Relaxed structures from a DFT study of interstitial H near the interface of Si4O5N2 on Si(001)

They can include metastable forms and reference structures, such as a clean host or a free molecule. Learned potentials proposed many of the starting structures, and made any amorphous part.

A periodic cell (H7N22O54Si154, charge -1), relaxed in r2SCAN:
237
Lattice="11.5491 0 0 0 11.5491 0 -0.5436 -0.5228 28.8671" pbc="T T T"
O 10.905 7.304 0.159
O 0.394 11.334 0.283
O 3.307 11.311 0.316
Si 10.299 11.414 0.484
Si 2.195 3.545 0.621
Si 9.295 3.847 0.589
O 5.158 6.011 0.584
Si 4.577 7.521 0.643
Si 4.95 11.244 0.621
Si 5.206 3.279 0.814
Si 9.46 7.444 1
Si 2.277 7.567 1.007
Si 1.845 11.334 1.107
Si 9.563 1.779 1.806
O 5.567 8.062 1.819
Si 5.472 5.224 2.034
Si 1.788 5.502 2.005
Si 9.548 9.574 1.952
Si 5.491 1.45 2.121
Si 1.836 1.815 2.207
Si 9.359 5.517 2.239
Si 5.538 9.65 2.28
Si 1.82 9.404 2.364
Si 7.587 1.702 3.259
Si 11.359 1.839 3.401
Si 11.401 5.537 3.417
Si 7.379 5.592 3.43
Si 7.617 9.637 3.388
Si 3.644 5.536 3.495
Si 11.341 9.432 3.498
Si 3.696 1.707 3.612
Si 3.69 9.543 3.727
Si 7.5 3.627 4.736
Si 7.498 7.595 4.71
Si 7.589 -0.085 4.817
Si 11.361 7.475 4.801
Si 11.374 11.422 4.769
Si 3.704 3.661 4.908
Si 11.383 3.681 4.852
Si 3.701 7.489 4.865
Si 3.648 11.427 5.035
Si 9.417 7.501 6.129
Si 5.648 3.641 6.217
Si 1.752 3.656 6.231
Si 9.422 3.671 6.161
Si 1.741 7.507 6.179
Si 5.64 7.529 6.184
Si 1.677 11.407 6.243
Si 5.66 11.4 6.214
Si 9.493 11.411 6.18
Si 9.43 5.6 7.538
Si 1.721 9.447 7.528
Si 9.463 9.445 7.498
Si 5.623 9.455 7.547
Si 1.735 1.75 7.606
Si 5.636 1.733 7.595
Si 9.473 1.755 7.561
Si 1.755 5.601 7.573
Si 5.658 5.597 7.552
Si 3.688 1.72 8.922
Si 7.56 1.706 8.933
Si 3.707 5.603 8.917
Si 7.546 5.592 8.95
Si 11.367 5.602 8.925
Si 7.556 9.446 8.892
Si 3.658 9.464 8.87
Si 11.373 9.451 8.9
Si 11.379 1.745 8.957
Si 3.697 3.645 10.26
Si 7.549 3.626 10.257
Si -0.154 3.663 10.29
Si -0.152 7.555 10.276
Si 3.674 7.566 10.258
Si 7.551 7.55 10.277
Si 3.672 11.346 10.286
Si 7.551 11.33 10.312
Si -0.156 11.351 10.311
Si 1.785 3.634 11.64
Si 5.63 3.629 11.6
Si 9.458 3.606 11.609
Si 5.604 7.619 11.607
Si 9.483 7.57 11.629
Si 5.591 11.33 11.648
Si 1.777 -0.211 11.694
Si 9.48 -0.213 11.687
Si 1.768 7.52 11.668
Si 5.573 5.633 12.81
Si 9.516 5.576 12.838
Si 5.589 1.699 12.987
Si 9.465 1.715 13.039
Si 1.783 5.551 12.988
Si 1.76 1.722 13.057
Si 1.816 9.424 13.095
Si 9.488 9.442 13.104
Si 5.619 9.48 13.124
Si 7.542 5.755 14.016
Si -0.191 5.423 14.275
Si 3.751 5.609 14.292
Si -0.177 1.656 14.439
Si 3.71 1.735 14.406
Si 7.501 1.709 14.36
Si -0.114 9.335 14.456
Si 7.572 9.6 14.513
Si 3.716 9.396 14.554
Si 7.365 3.845 15.268
Si 0.005 7.283 15.628
Si 7.547 7.522 15.58
Si 3.692 3.708 15.699
Si -0.159 -0.283 15.828
Si 3.71 -0.145 15.834
Si -0.236 3.566 15.811
Si 3.715 7.376 15.855
Si 7.632 -0.016 16.042
Si 9.106 3.858 16.727
Si 5.661 4.427 16.777
Si 9.524 7.088 16.75
Si 1.78 4.261 16.945
Si 5.777 6.779 16.921
Si 1.807 6.615 16.999
Si 1.734 0.139 17.098
H 1.74 1.636 17.055
Si 5.58 -0.017 17.288
N 9.278 5.437 17.399
Si 9.689 -0.03 17.472
O 8.344 2.762 17.769
O 5.353 10.143 18.197
O 6.09 3.966 18.339
H -0.043 8.189 18.264
O 0.763 8.744 18.326
N 5.673 1.369 18.413
N 9.784 7.65 18.437
O 10.271 1.13 18.525
O 2.028 3.673 18.484
O 6.273 6.966 18.491
O 9.41 10.261 18.47
Si 6.939 2.605 18.586
Si 9.666 6 18.936
O 3.236 8.805 19.385
Si 9.351 8.972 19.44
Si 1.835 0.056 19.468
O 11.083 5.422 19.453
Si 4.357 9.988 19.491
N 3.568 -0.017 19.602
Si 1.63 8.63 19.693
Si 4.56 1.384 19.776
Si 7.105 7.049 19.874
Si 10.86 1.415 20.029
N 1.036 1.596 19.998
Si 1.95 3.124 19.998
N 7.769 8.654 20.022
O 7.442 2.305 20.09
N 8.459 5.919 20.12
N 1.251 10.216 20.374
O 1.249 7.234 20.541
N 3.502 2.59 20.567
O 7.497 -0.321 20.805
Si 0.437 5.782 20.752
O 10.356 9.146 20.762
O 5.327 9.661 20.757
O 10.139 2.615 20.864
O 1.382 4.422 20.913
H 6.114 6.82 20.927
O 10.527 0.13 20.951
Si 6.932 9.73 21.044
Si 7.054 1.19 21.222
N 5.377 1.212 21.34
Si -0.182 10.346 21.284
Si 9.015 5.665 21.723
N 10.756 5.916 22.007
H 2.898 0.579 22.075
Si 3.885 1.663 22.058
Si 9.264 2.698 22.25
O 8.632 4.185 22.263
O 8.022 1.657 22.433
O 8.095 6.717 22.547
O 7.227 9.273 22.588
O 0.29 10.5 22.836
Si 7.202 7.82 23.305
O 5.622 7.4 23.37
O 10.203 2.421 23.537
O 3.957 2.073 23.642
H 1.304 4.798 23.707
Si 10.969 6.193 23.699
O 10.82 7.776 24.07
H 7.072 4.412 24.31
N 0.861 5.482 24.306
O 3.215 8.102 24.341
Si 0.955 10.963 24.257
O 2.488 -0.029 24.357
O 9.656 5.569 24.445
Si 4.692 7.511 24.688
O 0.086 0.644 24.839
Si 3.574 1.062 24.899
N 7.829 7.766 24.904
Si 10.444 1.717 24.97
N 7.111 4.971 25.151
N 0.876 9.52 25.17
Si 8.388 6.106 25.302
Si 10.902 8.783 25.343
O 4.893 0.271 25.414
O 4.588 6.028 25.378
O 9.782 9.943 25.416
O 9.152 0.944 25.573
Si 2.192 8.528 25.552
N 5.372 8.618 25.816
O 10.847 2.882 26
Si 1.35 5.571 25.962
Si 7.053 8.837 26.025
N 7.258 10.558 26.012
O 3.028 1.974 26.119
Si 5.736 5.151 26.156
O 1.804 7.101 26.22
Si 8.882 11.036 26.226
O 2.481 4.493 26.393
Si 5.917 -0.079 26.643
O 10.862 7.946 26.723
O 2.967 9.398 26.659
N 5.105 3.679 26.783
N 8.87 6.167 26.93
Si 3.407 3.303 27.003
N 0.011 5.291 27.012
Si 4.457 9.1 27.173
O 6.478 1.299 27.286
Si -0.411 3.664 27.37
O 6.295 6.036 27.409
Si 10.454 6.537 27.421
O 7.452 8.386 27.542
O 9.223 11.033 27.817
Si 6.09 2.757 27.915
Si 7.626 6.8 27.939
N 5.105 10.535 27.879
O 0.739 2.839 28.143
O 4.371 7.878 28.21
O 7.471 3.426 28.432
O 9.944 3.677 28.429
H 1.215 7.291 28.52
N 3.199 2.984 28.715

A periodic cell (H7N22O54Si154, net moment 1 μB), relaxed in r2SCAN:
237
Lattice="11.5491 0 0 0 11.5491 0 -0.5436 -0.5228 28.8671" pbc="T T T"
O 10.924 7.301 0.155
O 3.316 11.327 0.322
O 0.409 11.352 0.293
Si 10.314 11.422 0.489
Si 2.203 3.564 0.647
Si 9.309 3.848 0.563
O 5.162 6.029 0.587
Si 4.583 7.54 0.649
Si 4.958 11.258 0.624
Si 5.205 3.29 0.823
Si 9.482 7.452 0.999
Si 2.283 7.591 1.008
Si 1.857 11.354 1.116
Si 9.571 1.791 1.802
O 5.565 8.075 1.835
Si 5.483 5.241 2.032
Si 1.801 5.529 2.015
Si 9.563 9.584 1.953
Si 5.496 1.463 2.13
Si 1.847 1.831 2.224
Si 9.39 5.52 2.222
Si 5.546 9.667 2.284
Si 1.829 9.425 2.373
Si 7.595 1.721 3.256
Si 11.363 1.859 3.404
Si 7.402 5.607 3.41
Si 11.413 5.56 3.421
Si 7.628 9.654 3.385
Si 3.659 5.562 3.498
Si 11.349 9.456 3.507
Si 3.706 1.726 3.624
Si 3.699 9.567 3.735
Si 7.509 3.651 4.725
Si 7.509 7.61 4.7
Si 7.593 -0.065 4.814
Si 11.387 3.703 4.85
Si 11.364 7.499 4.806
Si 11.373 11.449 4.778
Si 3.709 3.688 4.908
Si 3.708 7.513 4.869
Si 3.651 11.449 5.046
Si 9.417 7.531 6.132
Si 1.678 -0.114 6.249
Si 9.488 -0.106 6.188
Si 1.754 3.683 6.226
Si 5.657 3.673 6.205
Si 9.425 3.7 6.155
Si 1.744 7.531 6.18
Si 5.65 7.555 6.18
Si 5.667 11.427 6.218
Si 5.661 5.623 7.546
Si 9.429 5.627 7.535
Si 1.72 9.471 7.528
Si 5.627 9.481 7.548
Si 9.455 9.478 7.504
Si 1.734 1.784 7.604
Si 5.639 1.772 7.586
Si 9.466 1.795 7.564
Si 1.753 5.624 7.571
Si 3.692 1.766 8.909
Si 7.549 1.761 8.938
Si 3.707 5.626 8.906
Si 7.546 5.626 8.945
Si 11.363 5.627 8.921
Si 3.657 9.49 8.867
Si 7.55 9.488 8.904
Si 11.369 9.483 8.896
Si 11.376 1.78 8.953
Si 3.672 7.581 10.246
Si -0.162 -0.162 10.303
Si 3.671 -0.157 10.257
Si 7.539 -0.16 10.312
Si -0.165 3.693 10.294
Si 3.693 3.681 10.267
Si 7.534 3.68 10.277
Si -0.162 7.584 10.264
Si 7.545 7.579 10.274
Si 5.569 -0.162 11.636
Si 9.449 3.635 11.621
Si 1.775 3.666 11.646
Si 5.612 3.684 11.634
Si 1.758 7.553 11.645
Si 5.595 7.646 11.6
Si 9.477 7.608 11.623
Si 1.785 -0.152 11.664
Si 9.472 -0.163 11.678
Si 9.495 5.612 12.833
Si 5.568 5.692 12.863
Si 5.568 1.743 13.005
Si 1.747 5.594 12.983
Si 1.839 9.478 13.032
Si 9.449 1.747 13.06
Si 1.747 1.758 13.066
Si 5.621 9.521 13.075
Si 9.462 9.489 13.077
Si 7.556 5.756 14.063
Si -0.236 5.442 14.28
Si 3.707 5.673 14.303
Si 7.477 1.674 14.375
Si 3.684 1.802 14.433
Si -0.097 9.435 14.352
Si -0.184 1.699 14.462
Si 3.729 9.457 14.503
Si 7.538 9.602 14.49
Si 7.369 3.813 15.267
Si -0.057 7.395 15.502
Si 7.591 7.544 15.592
Si 3.63 3.805 15.736
Si -0.184 -0.267 15.818
Si 3.734 -0.117 15.81
Si -0.252 3.613 15.861
Si 3.771 7.475 15.863
Si 7.62 -0.075 16.062
Si 9.616 7.934 16.707
Si 9.065 3.658 16.781
Si 5.656 4.427 16.771
Si 5.818 6.8 16.939
Si 1.726 6.893 16.926
Si 1.748 0.165 17.024
H 1.739 1.664 17.039
Si 1.729 4.376 17.065
Si 5.563 -0.084 17.317
Si 9.678 -0.078 17.494
N 9.049 5.16 17.604
H 8.086 5.494 17.552
O 8.219 2.475 17.664
O 1.378 7.864 18.216
O 5.333 10.082 18.233
O 6.097 3.913 18.306
N 5.601 1.302 18.44
N 9.748 7.681 18.426
O 10.264 1.106 18.524
O 2.001 3.703 18.544
O 6.326 6.955 18.505
Si 6.872 2.508 18.579
O 9.472 10.269 18.578
Si 9.681 6.04 18.901
Si 1.825 -0.059 19.362
O 11.124 5.486 19.394
Si 9.366 8.954 19.51
N 3.533 -0.117 19.649
O 3.401 8.656 19.599
Si 4.405 9.933 19.584
Si 1.79 8.378 19.687
Si 4.511 1.305 19.812
Si 7.127 7.088 19.915
Si 10.86 1.32 20.037
N 1.036 1.486 19.951
Si 1.911 3.034 20.023
O 7.391 2.308 20.091
N 8.508 6.017 20.138
N 7.766 8.693 20.054
N 1.154 9.986 20.052
N 3.469 2.528 20.58
O 1.339 7.101 20.663
O 7.544 -0.287 20.845
Si 0.421 5.708 20.779
O 10.353 9.027 20.842
O 10.601 0.004 20.936
O 10.132 2.508 20.878
O 1.289 4.297 20.94
H 6.115 6.836 20.941
O 5.386 9.72 20.851
Si 6.988 9.768 21.113
Si 7.034 1.205 21.247
Si -0.107 10.203 21.208
N 5.353 1.168 21.359
Si 9.016 5.681 21.727
N 10.751 5.881 22.012
H 2.884 0.546 22.112
Si 3.868 1.63 22.091
O 8.624 4.184 22.199
Si 9.249 2.698 22.252
O 7.981 1.694 22.46
O 8.097 6.714 22.573
O 7.303 9.295 22.642
O 0.563 10.388 22.681
Si 7.228 7.831 23.338
O 5.643 7.434 23.375
O 10.177 2.468 23.547
O 3.948 2.07 23.66
H 1.268 4.741 23.726
Si 10.97 6.174 23.704
O 10.815 7.761 24.056
Si 1.019 10.909 24.174
H 7.075 4.396 24.328
N 0.868 5.472 24.3
O 3.232 8.106 24.34
O 2.528 -0.055 24.385
O 9.655 5.552 24.45
O 0.065 0.58 24.62
Si 4.71 7.524 24.695
Si 3.592 1.056 24.927
Si 10.489 1.69 24.927
N 7.841 7.76 24.934
N 0.883 9.502 25.133
N 7.115 4.964 25.163
Si 8.392 6.095 25.316
Si 10.91 8.767 25.333
O 4.929 0.289 25.423
O 4.603 6.038 25.378
O 9.795 9.931 25.415
Si 2.201 8.517 25.547
O 9.211 0.937 25.582
N 5.384 8.632 25.826
O 11.001 2.805 25.967
Si 1.355 5.559 25.957
Si 7.065 8.843 26.046
N 7.281 10.564 26.026
O 3.037 1.961 26.146
Si 5.74 5.155 26.165
O 1.812 7.088 26.212
Si 8.91 11.031 26.23
O 2.485 4.482 26.387
Si 5.943 -0.068 26.657
O 10.879 7.924 26.708
O 2.963 9.392 26.66
N 5.105 3.683 26.791
N 8.876 6.159 26.942
Si 3.41 3.302 27.015
N 0.012 5.266 27
Si 4.459 9.115 27.176
O 6.504 1.31 27.304
Si -0.387 3.627 27.341
O 6.301 6.044 27.415
Si 10.465 6.52 27.418
O 7.461 8.39 27.562
O 9.246 11.027 27.821
Si 6.089 2.765 27.926
Si 7.634 6.801 27.949
N 5.109 10.551 27.881
O 0.735 2.841 28.187
O 4.383 7.899 28.221
O 9.901 3.603 28.319
O 7.442 3.461 28.474
H 1.221 7.314 28.52
N 3.199 3 28.73

A periodic cell (H7N22O54Si154, net moment 1 μB), relaxed in r2SCAN:
237
Lattice="11.5491 0 0 0 11.5491 0 -0.5436 -0.5228 28.8671" pbc="T T T"
O 10.908 7.305 0.165
O 0.395 11.346 0.287
O 3.306 11.322 0.315
Si 10.3 11.421 0.487
Si 2.196 3.553 0.631
Si 9.296 3.851 0.583
O 5.155 6.021 0.584
Si 4.575 7.532 0.644
Si 4.949 11.252 0.62
Si 5.205 3.285 0.818
Si 9.462 7.45 1.003
Si 2.274 7.581 1.006
Si 1.846 11.346 1.108
Si 9.561 1.787 1.805
O 5.56 8.07 1.826
Si 5.471 5.234 2.032
Si 1.788 5.516 2.006
Si 9.548 9.582 1.953
Si 5.489 1.456 2.125
Si 1.835 1.824 2.214
Si 9.364 5.522 2.236
Si 5.535 9.66 2.279
Si 1.818 9.416 2.366
Si 7.585 1.714 3.258
Si 11.355 1.852 3.402
Si 7.38 5.603 3.423
Si 11.401 5.551 3.418
Si 7.615 9.649 3.385
Si 3.643 5.551 3.494
Si 11.338 9.447 3.501
Si 3.695 1.719 3.615
Si 3.687 9.557 3.728
Si 7.496 3.641 4.731
Si 7.495 7.607 4.704
Si 7.584 -0.072 4.814
Si 11.357 7.49 4.801
Si 11.367 11.438 4.771
Si 3.699 3.677 4.906
Si 11.379 3.695 4.851
Si 3.697 7.503 4.863
Si 3.642 11.441 5.037
Si 9.41 7.52 6.128
Si 1.747 3.672 6.229
Si 5.643 3.659 6.21
Si 9.416 3.688 6.157
Si 1.736 7.523 6.178
Si 5.637 7.546 6.179
Si 1.67 11.424 6.244
Si 5.656 11.416 6.212
Si 9.483 11.43 6.182
Si 5.651 5.615 7.545
Si 9.422 5.618 7.534
Si 1.713 9.464 7.527
Si 5.617 9.471 7.544
Si 9.451 9.464 7.499
Si 1.728 1.769 7.605
Si 5.628 1.752 7.588
Si 9.461 1.777 7.561
Si 1.748 5.618 7.57
Si 3.683 1.74 8.917
Si 7.544 1.736 8.931
Si 3.701 5.621 8.91
Si 7.537 5.614 8.943
Si 11.358 5.619 8.919
Si 3.651 9.483 8.866
Si 7.544 9.47 8.894
Si 11.363 9.471 8.896
Si 11.37 1.766 8.953
Si -0.168 -0.177 10.305
Si 3.665 -0.182 10.28
Si 7.534 -0.187 10.308
Si -0.167 3.684 10.287
Si 3.691 3.665 10.255
Si 7.53 3.657 10.259
Si -0.165 7.573 10.268
Si 3.666 7.583 10.251
Si 7.537 7.569 10.272
Si 1.777 3.65 11.63
Si 9.442 3.626 11.604
Si 5.612 3.664 11.614
Si 5.591 7.641 11.604
Si 9.469 7.59 11.62
Si 1.769 -0.186 11.683
Si 5.577 -0.186 11.652
Si 9.464 -0.18 11.677
Si 1.756 7.54 11.653
Si 9.486 5.596 12.828
Si 5.553 5.67 12.832
Si 5.578 1.733 12.998
Si 9.45 1.741 13.04
Si 1.768 5.571 12.969
Si 1.751 1.743 13.051
Si 1.809 9.445 13.076
Si 5.617 9.504 13.113
Si 9.461 9.471 13.079
Si 7.528 5.773 14.032
Si -0.211 5.416 14.241
Si 3.713 5.641 14.307
Si -0.184 1.682 14.43
Si 7.492 1.725 14.37
Si 3.692 1.772 14.412
Si -0.137 9.392 14.41
Si 3.711 9.439 14.533
Si 7.563 9.618 14.512
Si 7.349 3.861 15.28
Si -0.099 7.326 15.533
Si 7.529 7.545 15.591
Si 3.663 3.748 15.721
Si -0.177 -0.257 15.814
Si 3.72 -0.118 15.822
Si -0.264 3.586 15.816
Si 3.742 7.442 15.865
Si 7.626 -0.01 16.046
Si 9.084 3.87 16.745
Si 5.644 4.433 16.793
Si 1.744 6.646 16.788
Si 9.498 7.093 16.763
Si 5.78 6.783 16.944
Si 1.738 4.269 16.985
Si 1.737 0.149 17.06
H 1.725 1.648 17.057
Si 5.581 -0.027 17.292
N 9.295 5.447 17.417
Si 9.683 -0.027 17.471
O 8.326 2.77 17.78
O 5.356 10.122 18.187
O 6.064 3.958 18.348
H 0.056 8.059 18.304
O 1.031 8.261 18.276
N 5.664 1.352 18.421
N 9.858 7.661 18.43
O 10.258 1.131 18.523
O 1.99 3.706 18.521
O 6.282 6.959 18.506
O 9.463 10.249 18.466
Si 6.921 2.601 18.599
Si 9.716 6.01 18.949
Si 1.838 0.006 19.416
O 3.315 8.725 19.439
Si 9.372 8.963 19.438
O 11.145 5.451 19.46
Si 4.392 9.957 19.503
N 3.564 -0.069 19.603
Si 1.723 8.514 19.746
Si 4.553 1.344 19.784
Si 7.13 7.044 19.884
Si 10.861 1.378 20.029
N 1.04 1.541 19.974
Si 1.941 3.079 20.016
N 7.787 8.653 20.002
O 7.423 2.308 20.101
N 8.499 5.933 20.12
N 1.207 10.115 20.234
N 3.497 2.55 20.563
O 1.335 7.159 20.64
O 7.522 -0.319 20.793
Si 0.458 5.733 20.811
O 10.364 9.092 20.77
O 5.366 9.659 20.765
O 10.55 0.073 20.929
O 10.146 2.572 20.872
H 6.142 6.812 20.938
O 1.365 4.349 20.958
Si 6.97 9.729 21.046
Si 7.053 1.18 21.228
N 5.373 1.174 21.342
Si -0.158 10.289 21.255
Si 9.023 5.658 21.734
N 10.761 5.892 22.027
H 2.898 0.549 22.079
Si 3.885 1.633 22.067
O 8.627 4.172 22.238
Si 9.261 2.687 22.254
O 8.019 1.647 22.438
O 8.099 6.712 22.546
O 7.272 9.268 22.582
O 0.4 10.459 22.77
Si 7.216 7.819 23.313
O 5.632 7.417 23.366
O 10.197 2.436 23.542
O 3.956 2.063 23.64
Si 10.97 6.18 23.721
H 1.247 4.724 23.751
O 10.82 7.765 24.076
Si 0.981 10.944 24.23
H 7.075 4.399 24.324
N 0.866 5.474 24.313
O 3.222 8.105 24.336
O 2.506 -0.04 24.363
O 9.648 5.556 24.447
Si 4.7 7.516 24.687
O 0.078 0.62 24.758
Si 3.582 1.059 24.91
N 7.835 7.763 24.91
Si 10.461 1.709 24.961
N 7.11 4.968 25.158
N 0.878 9.513 25.155
Si 8.386 6.1 25.312
Si 10.906 8.778 25.349
O 4.908 0.279 25.417
O 4.594 6.032 25.373
O 9.788 9.94 25.415
Si 2.198 8.525 25.548
O 9.173 0.943 25.579
N 5.377 8.623 25.817
O 10.903 2.86 25.989
Si 1.353 5.569 25.97
Si 7.057 8.84 26.029
N 7.266 10.561 26.013
O 3.03 1.974 26.123
Si 5.734 5.153 26.16
O 1.806 7.1 26.215
Si 8.891 11.035 26.229
O 2.484 4.492 26.399
Si 5.927 -0.074 26.648
O 10.869 7.942 26.727
O 2.968 9.399 26.654
N 5.104 3.681 26.787
N 8.872 6.167 26.937
Si 3.408 3.302 27.01
N 0.012 5.286 27.016
Si 4.459 9.106 27.172
O 6.488 1.304 27.293
Si -0.403 3.654 27.365
O 6.295 6.043 27.41
Si 10.457 6.534 27.428
O 7.456 8.39 27.545
O 9.227 11.031 27.82
Si 6.09 2.761 27.919
Si 7.626 6.804 27.944
N 5.106 10.542 27.879
O 0.739 2.838 28.158
O 4.373 7.887 28.212
O 7.46 3.442 28.445
O 9.93 3.655 28.397
H 1.21 7.307 28.519
N 3.199 2.988 28.722

A periodic cell (H7N22O54Si154, net moment 1 μB), relaxed in r2SCAN:
237
Lattice="11.5491 0 0 0 11.5491 0 -0.5436 -0.5228 28.8671" pbc="T T T"
O 10.913 7.294 0.162
O 0.397 11.345 0.292
O 3.306 11.32 0.318
Si 10.302 11.415 0.493
Si 2.2 3.552 0.644
Si 9.299 3.843 0.578
O 5.156 6.019 0.588
Si 4.947 11.246 0.626
Si 4.573 7.528 0.65
Si 5.206 3.282 0.824
Si 9.467 7.443 1.002
Si 2.272 7.582 1.007
Si 1.847 11.346 1.114
Si 9.559 1.783 1.808
O 5.551 8.066 1.837
Si 5.472 5.233 2.036
Si 1.787 5.518 2.008
Si 9.548 9.576 1.954
Si 5.486 1.452 2.131
Si 1.835 1.822 2.223
Si 9.368 5.515 2.232
Si 5.53 9.657 2.287
Si 1.816 9.417 2.371
Si 7.582 1.715 3.26
Si 11.351 1.853 3.406
Si 7.383 5.604 3.419
Si 11.4 5.552 3.418
Si 7.613 9.648 3.386
Si 3.641 5.553 3.494
Si 11.335 9.449 3.506
Si 3.693 1.719 3.623
Si 3.683 9.559 3.736
Si 7.49 3.645 4.73
Si 7.492 7.607 4.703
Si 7.578 -0.072 4.816
Si 11.351 7.49 4.802
Si 11.358 11.441 4.777
Si 3.69 3.682 4.906
Si 11.373 3.699 4.851
Si 3.69 7.504 4.865
Si 3.636 11.442 5.046
Si 9.405 7.523 6.127
Si 9.473 -0.113 6.188
Si 1.738 3.678 6.229
Si 5.634 3.669 6.207
Si 9.409 3.697 6.154
Si 1.728 7.526 6.179
Si 5.63 7.548 6.176
Si 1.661 11.429 6.249
Si 5.651 11.421 6.218
Si 5.639 5.621 7.546
Si 9.412 5.623 7.535
Si 1.702 9.466 7.528
Si 5.608 9.471 7.542
Si 9.441 9.465 7.498
Si 1.715 1.778 7.606
Si 5.616 1.766 7.585
Si 9.448 1.791 7.561
Si 1.736 5.622 7.573
Si 3.67 1.753 8.914
Si 7.528 1.764 8.93
Si 3.689 5.628 8.912
Si 7.524 5.623 8.943
Si 11.346 5.627 8.922
Si 3.641 9.488 8.865
Si 7.533 9.47 8.892
Si 11.351 9.477 8.897
Si 11.355 1.777 8.952
Si -0.185 -0.166 10.299
Si 3.651 -0.171 10.27
Si 7.515 -0.171 10.274
Si -0.184 3.693 10.292
Si 3.676 3.675 10.259
Si 7.513 3.681 10.277
Si -0.182 7.581 10.271
Si 3.652 7.59 10.253
Si 7.522 7.57 10.281
Si 5.572 -0.167 11.622
Si 9.428 -0.16 11.642
Si 9.431 3.645 11.619
Si 1.762 3.656 11.632
Si 5.587 3.685 11.631
Si 9.456 7.596 11.63
Si 5.572 7.651 11.614
Si 1.755 -0.174 11.671
Si 1.738 7.556 11.655
Si 9.483 5.608 12.863
Si 5.516 5.69 12.867
Si 1.74 1.748 13.049
Si 5.571 1.735 12.986
Si 9.418 1.739 13.027
Si 1.745 5.582 12.968
Si 9.416 9.507 13.048
Si 1.794 9.465 13.071
Si 5.616 9.537 13.089
Si 7.505 5.777 14.047
Si -0.202 5.432 14.282
Si 3.66 5.674 14.338
Si -0.214 1.666 14.401
Si 7.47 1.721 14.376
Si 3.692 1.778 14.399
Si -0.186 9.443 14.355
Si 3.722 9.484 14.501
Si 7.542 9.631 14.514
Si 7.311 3.857 15.282
Si -0.188 7.409 15.494
Si 7.499 7.553 15.592
Si 3.658 3.746 15.711
Si -0.195 -0.249 15.811
Si 3.729 -0.1 15.827
Si 11.225 3.539 15.803
Si 3.745 7.526 15.852
Si 7.614 -0.01 16.062
Si 9.042 3.856 16.75
Si 5.621 4.447 16.813
Si 9.453 7.098 16.78
Si 1.646 7.292 16.892
H 1.697 1.65 17.016
Si 1.708 3.934 16.991
Si 5.761 6.804 16.967
Si 1.734 0.137 17.051
H 1.649 5.699 17.24
Si 5.575 -0.034 17.323
N 9.274 5.43 17.4
Si 9.677 -0.039 17.484
O 8.299 2.759 17.792
O 1.294 8.242 18.178
O 5.356 10.117 18.223
N 5.648 1.348 18.45
O 6.041 3.957 18.36
N 9.764 7.629 18.423
O 10.252 1.117 18.541
O 6.281 6.977 18.519
O 9.474 10.234 18.471
Si 6.899 2.6 18.623
O 2.024 3.565 18.551
Si 9.687 5.996 18.939
Si 1.84 -0.03 19.41
O 11.117 5.416 19.437
Si 9.387 8.936 19.432
N 3.561 -0.091 19.632
O 3.4 8.687 19.591
Si 4.426 9.95 19.569
Si 1.78 8.473 19.702
Si 4.547 1.324 19.821
Si 7.135 7.06 19.899
N 1.032 1.482 20.009
N 7.8 8.662 20.027
Si 10.851 1.33 20.054
O 7.408 2.322 20.125
Si 1.93 3.01 20.073
N 8.478 5.913 20.125
N 1.193 10.057 20.162
N 3.488 2.515 20.621
O 1.33 7.118 20.566
O 7.567 -0.302 20.814
Si 0.439 5.71 20.779
O 10.376 9.04 20.772
O 5.414 9.71 20.824
O 10.553 0.015 20.939
O 10.143 2.528 20.893
O 1.341 4.317 20.942
H 6.141 6.832 20.947
Si 7.019 9.746 21.08
Si -0.137 10.231 21.233
Si 7.061 1.184 21.25
N 5.383 1.154 21.368
Si 9.02 5.651 21.731
N 10.762 5.882 22.013
H 2.934 0.491 22.12
Si 3.897 1.595 22.108
O 8.634 4.166 22.244
Si 9.262 2.682 22.273
O 8.011 1.656 22.469
O 8.109 6.708 22.552
O 7.322 9.279 22.615
O 0.468 10.411 22.733
Si 7.236 7.821 23.323
O 5.648 7.431 23.368
O 10.201 2.441 23.557
O 3.957 2.045 23.673
H 1.259 4.725 23.739
Si 10.972 6.171 23.709
O 10.817 7.756 24.061
Si 0.996 10.911 24.21
H 7.08 4.385 24.323
N 0.868 5.466 24.306
O 3.231 8.095 24.338
O 2.513 -0.064 24.386
O 9.656 5.546 24.447
O 0.072 0.585 24.706
Si 4.711 7.512 24.688
Si 3.584 1.036 24.937
N 7.844 7.749 24.923
Si 10.477 1.686 24.958
N 0.882 9.491 25.148
N 7.116 4.952 25.159
Si 8.393 6.085 25.315
Si 10.908 8.76 25.342
O 4.915 0.261 25.432
O 4.605 6.024 25.364
O 9.793 9.925 25.42
Si 2.203 8.507 25.549
O 9.189 0.929 25.585
N 5.384 8.614 25.825
O 10.947 2.82 25.992
Si 1.355 5.553 25.965
Si 7.064 8.828 26.039
N 7.274 10.549 26.024
O 3.031 1.948 26.151
Si 5.739 5.141 26.158
O 1.815 7.081 26.216
Si 8.9 11.021 26.234
O 2.485 4.472 26.388
Si 5.937 -0.086 26.662
O 10.873 7.917 26.715
O 2.969 9.384 26.658
N 5.104 3.67 26.788
N 8.875 6.147 26.941
Si 3.409 3.291 27.017
N 0.015 5.266 27.013
Si 4.462 9.097 27.177
O 6.494 1.294 27.303
Si -0.393 3.632 27.364
O 6.297 6.031 27.408
Si 10.461 6.514 27.426
O 7.462 8.376 27.554
O 9.233 11.021 27.825
Si 6.09 2.753 27.924
Si 7.63 6.788 27.946
N 5.109 10.532 27.888
O 0.741 2.828 28.176
O 4.378 7.88 28.218
O 9.923 3.628 28.376
O 7.455 3.441 28.452
H 1.21 7.311 28.52
N 3.2 2.991 28.731
